Relaxed structures from a DFT study of Cl on an inner site of N in free-standing monolayer MoSi2N4

They can include metastable forms and reference structures, such as a clean host or a free molecule. Learned potentials proposed many of the starting structures, and made any amorphous part.

A slab (ClMo36N143Si72, charge +1, net moment 1 μB), relaxed in r2SCAN+rVV10:
252
Lattice="17.3378 0 0 -8.6689 15.015 0 0 0 23" pbc="T T F"
N 1.446 0.833 7.651
N 4.338 0.832 7.651
N 7.225 0.835 7.659
N 10.113 0.835 7.659
N 12.999 0.832 7.651
N 15.891 0.833 7.651
N 0 3.339 7.651
N 2.892 3.338 7.651
N 5.779 3.337 7.661
N 8.669 3.337 7.661
N 11.558 3.337 7.661
N 14.445 3.338 7.652
N -1.446 5.844 7.651
N 1.445 5.844 7.651
N 4.335 5.839 7.661
N 7.224 5.839 7.66
N 10.113 5.839 7.66
N 13.002 5.839 7.661
N -2.891 8.342 7.659
N 0 8.343 7.658
N 2.89 8.342 7.659
N 5.78 8.341 7.66
N 8.669 8.341 7.66
N 11.558 8.341 7.66
N -4.335 10.843 7.659
N -1.445 10.844 7.658
N 1.444 10.844 7.658
N 4.334 10.843 7.659
N 7.224 10.844 7.661
N 10.113 10.843 7.661
N -5.776 13.344 7.651
N -2.889 13.346 7.658
N 0 13.347 7.658
N 2.888 13.346 7.658
N 5.775 13.344 7.651
N 8.669 13.344 7.651
Si 0 1.668 8.138
Si 2.895 1.668 8.128
Si 5.782 1.669 8.147
Si 8.669 1.669 8.149
Si 11.555 1.669 8.147
Si 14.442 1.668 8.128
Si -1.448 4.176 8.128
Si 1.447 4.176 8.128
Si 4.337 4.173 8.15
Si -2.892 6.676 8.147
Si 0 6.677 8.144
Si 2.891 6.676 8.147
Si -4.336 9.175 8.149
Si -1.446 9.177 8.147
Si 1.445 9.177 8.147
Si 4.335 9.175 8.149
Si -5.778 11.676 8.147
Si -2.889 11.677 8.147
Si 0 11.678 8.147
Si 2.888 11.677 8.147
Si 5.778 11.676 8.147
Si 8.669 11.675 8.15
Si -7.221 14.176 8.128
Si -4.332 14.179 8.144
Si -1.444 14.181 8.148
Si 1.443 14.181 8.148
Si 4.331 14.179 8.144
Si 7.22 14.176 8.128
Si 7.225 4.172 8.15
Si 10.112 4.172 8.15
Si 13 4.173 8.15
Si 5.781 6.674 8.15
Si 8.669 6.673 8.151
Si 11.556 6.674 8.15
Si 7.224 9.174 8.15
Si 10.113 9.174 8.15
N 0 1.668 9.876
N 2.907 1.671 9.87
N 5.781 1.669 9.885
N 8.669 1.67 9.886
N 11.557 1.67 9.886
N 14.43 1.671 9.87
N -1.456 4.185 9.87
N 1.455 4.185 9.87
N 4.335 4.172 9.89
N 7.224 4.172 9.888
N 10.113 4.172 9.888
N 13.002 4.171 9.89
N -2.892 6.674 9.885
N 0 6.671 9.884
N 2.891 6.674 9.885
N 5.78 6.673 9.888
N 8.669 6.673 9.888
N 11.557 6.673 9.888
N -4.336 9.175 9.886
N -1.446 9.175 9.884
N 1.445 9.176 9.884
N 4.335 9.175 9.886
N 7.225 9.175 9.888
N 10.112 9.175 9.888
N -5.78 11.676 9.885
N -2.891 11.678 9.884
N 0 11.678 9.884
N 2.89 11.678 9.884
N 5.779 11.676 9.885
N 8.669 11.677 9.889
N -7.218 14.164 9.87
N -4.337 14.182 9.884
N -1.445 14.181 9.885
N 1.445 14.181 9.885
N 4.336 14.182 9.884
N 7.217 14.164 9.87
Mo 2.888 0.001 11.127
Mo 5.78 0 11.128
Mo 8.669 0 11.129
Mo 11.557 0 11.128
Mo 14.449 0.001 11.127
Mo 1.492 2.53 11.088
Mo 4.342 2.501 11.135
Mo 7.225 2.503 11.13
Mo 10.112 2.503 11.13
Mo 12.996 2.501 11.135
Mo 15.845 2.53 11.088
Mo -2.893 5.012 11.135
Mo 0 5.003 11.127
Mo 2.892 5.012 11.135
Mo 5.78 5.006 11.133
Mo 8.669 5.006 11.132
Mo 11.557 5.006 11.133
Mo -4.336 7.509 11.13
Mo -1.446 7.508 11.127
Mo 1.445 7.508 11.127
Mo 4.336 7.509 11.13
Mo 7.224 7.507 11.132
Mo 10.113 7.507 11.132
Mo -5.78 10.008 11.13
Mo -2.89 10.01 11.129
Mo 0 10.01 11.128
Mo 2.889 10.01 11.129
Mo 5.779 10.008 11.13
Mo 8.669 10.009 11.133
Mo -7.22 12.507 11.134
Mo -4.335 12.512 11.128
Mo -1.445 12.513 11.128
Mo 1.444 12.513 11.128
Mo 4.334 12.512 11.128
Mo 7.219 12.507 11.134
Mo 8.669 14.96 11.087
N 2.884 1.668 12.384
N 5.782 1.668 12.373
N 8.669 1.668 12.374
N 11.555 1.668 12.373
N 14.453 1.667 12.384
N -1.442 4.167 12.384
N 1.441 4.167 12.384
N 4.333 4.17 12.379
N 7.224 4.171 12.376
N 10.113 4.171 12.376
N 13.004 4.17 12.379
N -2.891 6.676 12.373
N 0 6.67 12.369
N 2.89 6.676 12.373
N 5.779 6.674 12.376
N 8.669 6.673 12.377
N 11.558 6.674 12.376
N -4.335 9.176 12.374
N -1.445 9.175 12.372
N 1.444 9.175 12.372
N 4.334 9.176 12.374
N 7.224 9.176 12.376
N 10.113 9.176 12.376
N -5.778 11.676 12.373
N -2.891 11.679 12.372
N 0 11.678 12.372
N 2.89 11.679 12.372
N 5.777 11.676 12.373
N 8.669 11.68 12.378
N -7.226 14.186 12.383
N -4.338 14.183 12.369
N -1.446 14.181 12.372
N 1.445 14.181 12.372
N 4.337 14.183 12.369
N 7.225 14.185 12.383
Cl 0 1.668 12.619
Si 2.877 1.667 14.139
Si 5.78 1.669 14.11
Si 8.669 1.669 14.111
Si 11.557 1.669 14.11
Si 14.46 1.667 14.14
Si -1.438 4.161 14.139
Si 1.437 4.161 14.139
Si 4.335 4.171 14.116
Si 7.224 4.171 14.113
Si 10.113 4.171 14.113
Si 13.002 4.171 14.117
Si -2.891 6.674 14.11
Si 0 6.674 14.108
Si 2.89 6.674 14.11
Si 5.779 6.674 14.113
Si 8.669 6.673 14.114
Si 11.558 6.674 14.113
Si -4.335 9.176 14.111
Si -1.445 9.176 14.109
Si 1.445 9.176 14.109
Si 4.334 9.176 14.111
Si 7.224 9.175 14.113
Si 10.113 9.175 14.113
Si -5.779 11.677 14.11
Si -2.89 11.678 14.109
Si 0 11.678 14.108
Si 2.889 11.678 14.109
Si 5.778 11.677 14.11
Si 8.669 11.678 14.116
Si -7.229 14.192 14.139
Si -4.335 14.181 14.108
Si -1.445 14.181 14.109
Si 1.444 14.181 14.109
Si 4.334 14.181 14.108
Si 7.228 14.192 14.139
N 4.334 0.835 14.595
N 7.223 0.834 14.6
N 10.114 0.834 14.6
N 13.003 0.835 14.596
N 2.886 3.335 14.617
N 5.778 3.336 14.603
N 8.669 3.336 14.603
N 11.559 3.336 14.603
N 14.451 3.335 14.618
N -1.446 5.838 14.595
N 1.445 5.839 14.595
N 4.333 5.839 14.603
N 7.223 5.839 14.604
N 10.114 5.839 14.604
N 13.004 5.839 14.603
N -2.89 8.341 14.6
N 0 8.34 14.597
N 2.889 8.341 14.6
N 5.778 8.342 14.602
N 8.669 8.342 14.604
N 11.559 8.342 14.602
N -4.335 10.845 14.6
N -1.445 10.844 14.598
N 1.445 10.844 14.598
N 4.334 10.845 14.6
N 7.224 10.846 14.602
N 10.114 10.846 14.602
N -5.781 13.347 14.595
N -2.891 13.347 14.597
N 0 13.347 14.599
N 2.89 13.347 14.597
N 5.78 13.347 14.595
N 8.669 13.35 14.617
N 1.462 0.824 14.735
N 15.875 0.824 14.735
N 0 3.357 14.734
Si 0 1.668 15.349

A slab (ClMo36N143Si72, charge +2), relaxed in HSE06:
252
Lattice="17.2989 0 0 -8.6494 14.9813 0 0 0 23" pbc="T T F"
N 1.444 0.831 7.918
N 4.33 0.83 7.919
N 7.209 0.833 7.928
N 10.09 0.833 7.928
N 12.969 0.83 7.919
N 15.855 0.831 7.919
N 0 3.332 7.918
N 2.886 3.331 7.918
N 5.767 3.33 7.931
N 8.649 3.33 7.93
N 11.532 3.33 7.931
N 14.412 3.331 7.918
N -1.442 5.832 7.919
N 1.442 5.832 7.919
N 4.326 5.826 7.931
N 7.208 5.826 7.93
N 10.091 5.826 7.93
N 12.973 5.826 7.931
N -2.884 8.324 7.928
N 0 8.325 7.927
N 2.884 8.324 7.928
N 5.767 8.323 7.93
N 8.649 8.323 7.93
N 11.532 8.323 7.93
N -4.324 10.819 7.928
N -1.442 10.82 7.927
N 1.441 10.82 7.927
N 4.324 10.819 7.928
N 7.208 10.819 7.931
N 10.091 10.819 7.931
N -5.762 13.313 7.919
N -2.881 13.316 7.927
N 0 13.317 7.927
N 2.881 13.316 7.927
N 5.761 13.313 7.919
N 8.649 13.313 7.918
Si 0 1.665 8.394
Si 2.891 1.664 8.384
Si 5.771 1.665 8.409
Si 8.649 1.666 8.412
Si 11.528 1.665 8.409
Si 14.408 1.664 8.384
Si -1.445 4.169 8.384
Si 1.445 4.169 8.384
Si 4.329 4.164 8.412
Si 7.21 4.163 8.414
Si 10.089 4.163 8.414
Si 12.969 4.164 8.412
Si -2.886 6.662 8.409
Si 0 6.663 8.405
Si 2.886 6.662 8.409
Si 5.769 6.659 8.414
Si 8.649 6.658 8.415
Si 11.53 6.659 8.414
Si -4.326 9.155 8.412
Si -1.442 9.157 8.411
Si 1.442 9.157 8.411
Si 4.326 9.155 8.412
Si 7.208 9.153 8.414
Si 10.09 9.153 8.414
Si -5.765 11.648 8.409
Si 5.764 11.648 8.409
Si 8.649 11.647 8.412
Si -2.882 11.651 8.411
Si 0 11.652 8.411
Si 2.882 11.651 8.41
Si -7.204 14.142 8.384
Si -4.32 14.147 8.405
Si -1.44 14.149 8.411
Si 1.44 14.149 8.41
Si 4.32 14.147 8.405
Si 7.203 14.142 8.384
N 0 1.665 10.137
N 2.906 1.669 10.133
N 14.393 1.669 10.133
N -1.457 4.179 10.133
N 1.457 4.179 10.133
N 0 6.656 10.149
N -7.2 14.127 10.133
N 7.2 14.127 10.133
N -4.327 14.15 10.149
N 4.327 14.15 10.149
N 5.769 1.666 10.153
N 8.649 1.666 10.153
N 11.53 1.666 10.152
N 4.327 4.163 10.157
N 7.208 4.163 10.155
N 10.091 4.163 10.155
N 12.972 4.163 10.157
N -2.886 6.66 10.152
N 2.886 6.66 10.152
N 5.768 6.658 10.155
N 8.649 6.658 10.156
N 11.531 6.658 10.156
N -4.326 9.154 10.153
N -1.442 9.155 10.151
N 1.442 9.155 10.151
N 4.326 9.154 10.153
N 7.209 9.154 10.156
N 10.09 9.154 10.156
N -5.767 11.649 10.153
N 5.766 11.649 10.153
N 8.649 11.649 10.157
N -2.884 11.652 10.151
N 0 11.652 10.151
N 2.884 11.652 10.151
N -1.442 14.15 10.151
N 1.442 14.15 10.151
Mo 1.501 2.531 11.331
Mo 15.798 2.531 11.331
Mo 8.649 14.913 11.331
Mo 2.883 0 11.377
Mo 5.768 0 11.381
Mo 8.649 0 11.382
Mo 11.531 0 11.381
Mo 14.415 0 11.377
Mo 4.336 2.496 11.388
Mo 7.21 2.498 11.384
Mo 10.088 2.498 11.384
Mo 12.963 2.496 11.388
Mo -2.888 5.004 11.388
Mo 0 4.994 11.377
Mo 2.888 5.004 11.388
Mo 5.769 4.995 11.387
Mo 8.649 4.995 11.387
Mo 11.53 4.995 11.387
Mo -4.327 7.492 11.384
Mo -1.443 7.492 11.381
Mo 1.442 7.492 11.381
Mo 4.327 7.492 11.384
Mo 7.209 7.49 11.387
Mo 10.09 7.49 11.387
Mo -5.766 9.985 11.384
Mo -2.883 9.987 11.383
Mo 0 9.988 11.382
Mo 2.883 9.987 11.382
Mo 5.766 9.985 11.384
Mo 8.649 9.985 11.387
Mo -7.201 12.475 11.388
Mo -4.324 12.483 11.381
Mo -1.442 12.484 11.382
Mo 1.441 12.484 11.382
Mo 4.324 12.483 11.381
Mo 7.201 12.475 11.388
N 2.877 1.662 12.624
N 5.77 1.663 12.615
N 8.649 1.665 12.615
N 11.529 1.663 12.615
N 14.422 1.662 12.624
N -1.436 4.157 12.624
N 1.436 4.157 12.624
N 4.325 4.161 12.619
N 7.208 4.162 12.618
N 10.091 4.162 12.618
N 12.974 4.161 12.619
N -2.884 6.662 12.615
N 0 6.653 12.609
N 2.884 6.662 12.615
N 5.767 6.659 12.618
N 8.649 6.658 12.618
N 11.532 6.659 12.618
N -4.325 9.155 12.615
N -1.442 9.154 12.612
N 1.441 9.154 12.612
N 4.325 9.155 12.615
N 7.208 9.155 12.618
N 10.091 9.155 12.618
N -5.763 11.65 12.615
N 5.763 11.65 12.615
N -2.884 11.653 12.613
N 0 11.652 12.612
N 2.884 11.653 12.612
N 8.649 11.652 12.619
N -1.442 14.149 12.612
N 1.442 14.149 12.612
N -7.209 14.156 12.624
N -4.329 14.152 12.609
N 4.329 14.152 12.609
N 7.209 14.156 12.624
Cl 0 1.665 12.817
Si 0 6.668 14.346
Si -4.317 14.144 14.346
Si 4.317 14.144 14.346
Si 2.906 1.675 14.37
Si 5.777 1.666 14.352
Si 8.649 1.665 14.354
Si 11.522 1.666 14.352
Si 14.393 1.675 14.37
Si -1.462 4.176 14.37
Si 1.461 4.176 14.37
Si 4.338 4.169 14.356
Si 7.212 4.163 14.356
Si 10.087 4.163 14.356
Si 12.961 4.169 14.356
Si -2.889 6.667 14.352
Si 2.889 6.667 14.352
Si 5.77 6.661 14.356
Si 8.649 6.658 14.357
Si 11.529 6.661 14.356
Si -4.325 9.155 14.354
Si -1.442 9.158 14.35
Si 1.442 9.158 14.35
Si 4.325 9.155 14.354
Si 7.208 9.151 14.356
Si 10.091 9.151 14.356
Si -5.762 11.643 14.352
Si 5.762 11.643 14.352
Si 8.649 11.637 14.356
Si -2.881 11.65 14.35
Si 0 11.652 14.35
Si 2.881 11.65 14.35
Si -7.205 14.124 14.37
Si -1.439 14.148 14.35
Si 1.439 14.148 14.35
Si 7.205 14.124 14.37
N 4.327 0.83 14.838
N 7.209 0.831 14.841
N 10.09 0.831 14.841
N 12.971 0.83 14.838
N 5.767 3.328 14.843
N 8.649 3.328 14.843
N 11.532 3.328 14.844
N -1.442 5.829 14.838
N 1.441 5.829 14.838
N 4.324 5.828 14.843
N 7.208 5.826 14.844
N 10.091 5.826 14.844
N 12.975 5.828 14.843
N -2.883 8.325 14.841
N 0 8.323 14.836
N 2.882 8.325 14.841
N 5.765 8.323 14.843
N 8.649 8.323 14.844
N 11.533 8.323 14.843
N -4.323 10.82 14.841
N -1.441 10.82 14.838
N 1.441 10.82 14.838
N 4.323 10.82 14.841
N 7.206 10.82 14.843
N 10.093 10.82 14.843
N -5.763 13.315 14.838
N -2.883 13.317 14.836
N 0 13.316 14.838
N 2.883 13.317 14.836
N 5.763 13.316 14.838
N 2.885 3.33 14.856
N 14.414 3.33 14.857
N 8.649 13.315 14.857
N 1.465 0.819 14.986
N 15.834 0.819 14.986
N 0 3.356 14.985
Si 0 1.665 15.082

A slab (ClMo36N143Si72, charge +1, net moment 1 μB), relaxed in HSE06:
252
Lattice="17.2989 0 0 -8.6494 14.9813 0 0 0 23" pbc="T T F"
N 1.443 0.831 7.665
N 4.329 0.831 7.664
N 7.209 0.833 7.671
N 10.09 0.833 7.671
N 12.97 0.831 7.664
N 15.856 0.831 7.665
N 0 3.331 7.665
N 2.886 3.331 7.664
N 5.767 3.33 7.674
N 8.649 3.33 7.673
N 11.532 3.33 7.674
N 14.413 3.331 7.665
N -1.442 5.831 7.664
N 1.442 5.831 7.664
N 4.325 5.826 7.674
N 7.208 5.826 7.673
N 10.091 5.826 7.673
N 12.973 5.826 7.674
N -2.884 8.324 7.671
N 0 8.324 7.671
N 2.884 8.324 7.671
N 5.767 8.323 7.673
N 8.649 8.323 7.673
N 11.532 8.323 7.673
N -4.325 10.819 7.671
N -1.442 10.82 7.67
N 1.441 10.82 7.67
N 4.324 10.819 7.671
N 7.208 10.819 7.674
N 10.091 10.819 7.674
N -5.763 13.314 7.664
N -2.882 13.316 7.671
N 0 13.317 7.67
N 2.882 13.316 7.671
N 5.763 13.314 7.664
N 8.649 13.314 7.664
Si 2.889 1.664 8.142
Si 14.41 1.664 8.142
Si -1.444 4.167 8.142
Si 1.444 4.167 8.142
Si -7.205 14.144 8.142
Si 7.204 14.144 8.142
Si 0 1.665 8.153
Si 5.769 1.665 8.161
Si 8.649 1.665 8.162
Si 11.529 1.665 8.161
Si 4.328 4.163 8.164
Si 7.209 4.163 8.164
Si 10.09 4.163 8.164
Si 12.971 4.163 8.164
Si -2.885 6.661 8.161
Si 0 6.662 8.158
Si 2.885 6.661 8.161
Si 5.768 6.659 8.164
Si 8.649 6.658 8.164
Si 11.531 6.659 8.164
Si -4.326 9.155 8.162
Si -1.442 9.156 8.161
Si 1.442 9.156 8.161
Si 4.325 9.155 8.162
Si 7.208 9.154 8.164
Si 10.09 9.154 8.164
Si -5.765 11.649 8.161
Si 5.765 11.649 8.161
Si 8.649 11.648 8.164
Si -2.882 11.651 8.161
Si 0 11.652 8.161
Si 2.882 11.651 8.161
Si -4.322 14.147 8.158
Si -1.44 14.149 8.161
Si 1.44 14.149 8.161
Si 4.322 14.147 8.158
N 0 1.665 9.891
N 2.901 1.667 9.885
N 5.768 1.666 9.899
N 8.649 1.666 9.9
N 11.531 1.666 9.899
N 14.397 1.667 9.885
N -1.453 4.176 9.884
N 1.453 4.176 9.884
N 4.326 4.162 9.903
N 7.208 4.163 9.902
N 10.091 4.163 9.902
N 12.973 4.162 9.904
N -2.885 6.66 9.899
N 0 6.656 9.897
N 2.885 6.659 9.899
N 5.767 6.658 9.902
N 8.649 6.658 9.902
N 11.531 6.658 9.902
N -4.326 9.155 9.9
N -1.442 9.155 9.898
N 1.442 9.155 9.898
N 4.325 9.155 9.899
N 7.209 9.155 9.902
N 10.09 9.155 9.902
N -5.766 11.65 9.899
N -2.884 11.652 9.898
N 0 11.652 9.898
N 2.883 11.652 9.898
N 5.766 11.65 9.899
N 8.649 11.651 9.903
N -7.201 14.132 9.884
N -1.442 14.149 9.898
N 1.441 14.149 9.898
N 7.201 14.132 9.884
N -4.327 14.15 9.897
N 4.326 14.15 9.897
Mo 2.882 0.001 11.127
Mo 5.767 0 11.128
Mo 8.649 0 11.129
Mo 11.532 0 11.128
Mo 14.417 0.001 11.127
Mo 1.489 2.525 11.089
Mo 4.332 2.495 11.135
Mo 7.209 2.498 11.13
Mo 10.089 2.498 11.13
Mo 12.966 2.495 11.135
Mo 15.809 2.525 11.089
Mo -2.886 5.001 11.135
Mo 0 4.992 11.127
Mo 2.885 5.001 11.135
Mo 5.767 4.994 11.133
Mo 8.649 4.994 11.133
Mo 11.532 4.994 11.133
Mo -4.326 7.492 11.13
Mo -1.442 7.492 11.128
Mo 1.442 7.491 11.128
Mo 4.326 7.492 11.13
Mo 7.208 7.49 11.133
Mo 10.09 7.49 11.133
Mo -5.766 9.986 11.13
Mo -2.883 9.988 11.129
Mo 0 9.988 11.129
Mo 2.883 9.988 11.129
Mo 5.766 9.986 11.13
Mo 8.649 9.987 11.133
Mo -7.203 12.479 11.135
Mo -4.324 12.484 11.128
Mo -1.442 12.484 11.129
Mo 1.441 12.484 11.129
Mo 4.324 12.484 11.128
Mo 7.202 12.479 11.135
Mo 8.649 14.926 11.089
N 2.878 1.664 12.37
N 5.769 1.664 12.36
N 8.649 1.665 12.361
N 11.529 1.664 12.36
N 14.42 1.664 12.37
N -1.439 4.157 12.37
N 1.439 4.158 12.37
N 4.323 4.161 12.365
N 7.208 4.161 12.363
N 10.091 4.161 12.363
N 12.975 4.161 12.365
N -2.884 6.662 12.36
N 0 6.655 12.356
N 2.884 6.662 12.36
N 5.766 6.658 12.363
N 8.649 6.658 12.364
N 11.533 6.658 12.363
N -4.325 9.155 12.361
N -1.442 9.155 12.359
N 1.441 9.155 12.359
N 4.325 9.155 12.361
N 7.208 9.155 12.363
N 10.091 9.155 12.363
N -5.764 11.65 12.36
N 5.764 11.65 12.36
N -2.884 11.653 12.359
N 0 11.652 12.359
N 2.884 11.653 12.359
N 8.649 11.654 12.365
N -1.442 14.149 12.359
N 1.442 14.149 12.359
N -7.21 14.153 12.37
N -4.328 14.151 12.356
N 4.328 14.151 12.356
N 7.21 14.154 12.37
Cl 0 1.665 12.61
Si 2.871 1.663 14.126
Si 5.767 1.665 14.097
Si 8.649 1.665 14.098
Si 11.531 1.665 14.097
Si 14.428 1.663 14.126
Si -1.434 4.152 14.126
Si 1.434 4.152 14.126
Si 4.325 4.162 14.103
Si 7.208 4.162 14.1
Si 10.09 4.162 14.1
Si 12.974 4.162 14.103
Si -2.884 6.659 14.097
Si 0 6.659 14.095
Si 2.884 6.659 14.097
Si 5.767 6.659 14.1
Si 8.649 6.658 14.101
Si 11.532 6.659 14.1
Si -4.325 9.155 14.098
Si -1.442 9.156 14.096
Si 1.442 9.156 14.096
Si 4.325 9.155 14.098
Si 7.208 9.155 14.1
Si 10.091 9.155 14.1
Si -5.766 11.651 14.097
Si -2.883 11.652 14.096
Si 0 11.652 14.096
Si 2.883 11.652 14.096
Si 5.766 11.651 14.097
Si 8.649 11.651 14.103
Si -4.324 14.149 14.095
Si -1.441 14.149 14.096
Si 1.441 14.149 14.096
Si 4.324 14.149 14.095
Si -7.213 14.16 14.126
Si 7.213 14.16 14.126
N 4.324 0.833 14.583
N 7.207 0.832 14.588
N 10.091 0.832 14.588
N 12.975 0.833 14.583
N 2.88 3.327 14.604
N 5.765 3.328 14.591
N 8.649 3.329 14.591
N 11.534 3.328 14.591
N 14.419 3.328 14.604
N -1.442 5.825 14.583
N 1.442 5.825 14.583
N 4.323 5.825 14.591
N 7.207 5.826 14.592
N 10.091 5.826 14.592
N 12.976 5.825 14.591
N -2.883 8.323 14.588
N 0 8.322 14.585
N 2.883 8.323 14.588
N 5.766 8.323 14.591
N 8.649 8.324 14.592
N 11.533 8.323 14.591
N -4.325 10.82 14.588
N -1.442 10.82 14.587
N 1.442 10.82 14.587
N 4.325 10.82 14.588
N 7.208 10.821 14.591
N 10.091 10.822 14.591
N -5.767 13.317 14.583
N -2.885 13.317 14.585
N 0 13.317 14.587
N 2.884 13.317 14.585
N 5.767 13.317 14.583
N 8.649 13.32 14.604
N 1.459 0.823 14.721
N 15.84 0.823 14.721
N 0 3.349 14.721
Si 0 1.665 15.336
